Relaxed crystal structures

NdRe2Si2 (Imma), relaxed in r2SCAN:
{"group": "Imma", "cell": {"a": 4.126, "b": 4.198, "c": 20.815}, "sites": [["Nd", "4e", 0, 0.25, 0.1632], ["Re", "4e", 0, 0.25, 0.4613], ["Re", "4e", 0, 0.25, 0.9642], ["Si", "4e", 0, 0.25, 0.6043], ["Si", "4e", 0, 0.25, 0.7217]]}

NdRe4Si2 (Cmmm), relaxed in r2SCAN:
{"group": "Cmmm", "cell": {"a": 4.165, "b": 13.873, "c": 4.134}, "sites": [["Nd", "2a", 0, 0, 0], ["Re", "4i", 0, 0.3032, 0], ["Re", "4j", 0, 0.1917, 0.5], ["Si", "4j", 0, 0.4103, 0.5]]}

Nd3Si2C2 (Cmmm), relaxed in r2SCAN:
{"group": "Cmmm", "cell": {"a": 3.9, "b": 16.344, "c": 4.626}, "sites": [["Nd", "2a", 0, 0, 0], ["Nd", "4j", 0, 0.3446, 0.5], ["Si", "4i", 0, 0.203, 0], ["C", "4l", 0, 0.5, 0.3596]]}

NdRe6Si2 (I4/mmm), relaxed in r2SCAN:
{"group": "I4/mmm", "cell": {"a": 4.023, "c": 18.181}, "sites": [["Nd", "2a", 0, 0, 0], ["Re", "8g", 0, 0.5, 0.1499], ["Re", "4e", 0, 0, 0.2397], ["Si", "4e", 0, 0, 0.431]]}

NdRe6Si2 (P4/mmm), relaxed in r2SCAN:
{"group": "P4/mmm", "cell": {"a": 4.02, "c": 9.058}, "sites": [["Nd", "1a", 0, 0, 0], ["Si", "2h", 0.5, 0.5, 0.1376], ["Re", "4i", 0, 0.5, 0.3026], ["Re", "1b", 0, 0, 0.5], ["Re", "1d", 0.5, 0.5, 0.5]]}

NdW6Si2 (I4/mmm), relaxed in r2SCAN:
{"group": "I4/mmm", "cell": {"a": 4.402, "c": 16.519}, "sites": [["Nd", "2a", 0, 0, 0], ["W", "8g", 0, 0.5, 0.1558], ["W", "4e", 0, 0, 0.247], ["Si", "4e", 0, 0, 0.4236]]}

NdTc6Si2 (I4/mmm), relaxed in r2SCAN:
{"group": "I4/mmm", "cell": {"a": 4.022, "c": 17.907}, "sites": [["Nd", "2a", 0, 0, 0], ["Tc", "8g", 0, 0.5, 0.1515], ["Tc", "4e", 0, 0, 0.2405], ["Si", "4e", 0, 0, 0.4293]]}

NdTc4Si2 (Cmmm), relaxed in r2SCAN:
{"group": "Cmmm", "cell": {"a": 4.133, "b": 13.779, "c": 4.129}, "sites": [["Nd", "2a", 0, 0, 0], ["Tc", "4i", 0, 0.3029, 0], ["Tc", "4j", 0, 0.1936, 0.5], ["Si", "4j", 0, 0.4092, 0.5]]}

NdAlSi (I41md), relaxed in r2SCAN:
{"group": "I4_1md", "cell": {"a": 4.228, "c": 14.554}, "sites": [["Nd", "4a", 0, 0, 0], ["Al", "4a", 0, 0, 0.4167], ["Si", "4a", 0, 0, 0.5827]]}

NdRe6Si2 (I4/mmm), relaxed in PBEsol:
{"group": "I4/mmm", "cell": {"a": 3.99, "c": 18.201}, "sites": [["Nd", "2a", 0, 0, 0], ["Re", "8g", 0, 0.5, 0.1497], ["Re", "4e", 0, 0, 0.2411], ["Si", "4e", 0, 0, 0.4322]]}

NdRe4Si2 (Cmmm), relaxed in PBEsol:
{"group": "Cmmm", "cell": {"a": 4.103, "b": 14.004, "c": 4.07}, "sites": [["Nd", "2a", 0, 0, 0], ["Re", "4i", 0, 0.3046, 0], ["Re", "4j", 0, 0.189, 0.5], ["Si", "4j", 0, 0.4116, 0.5]]}
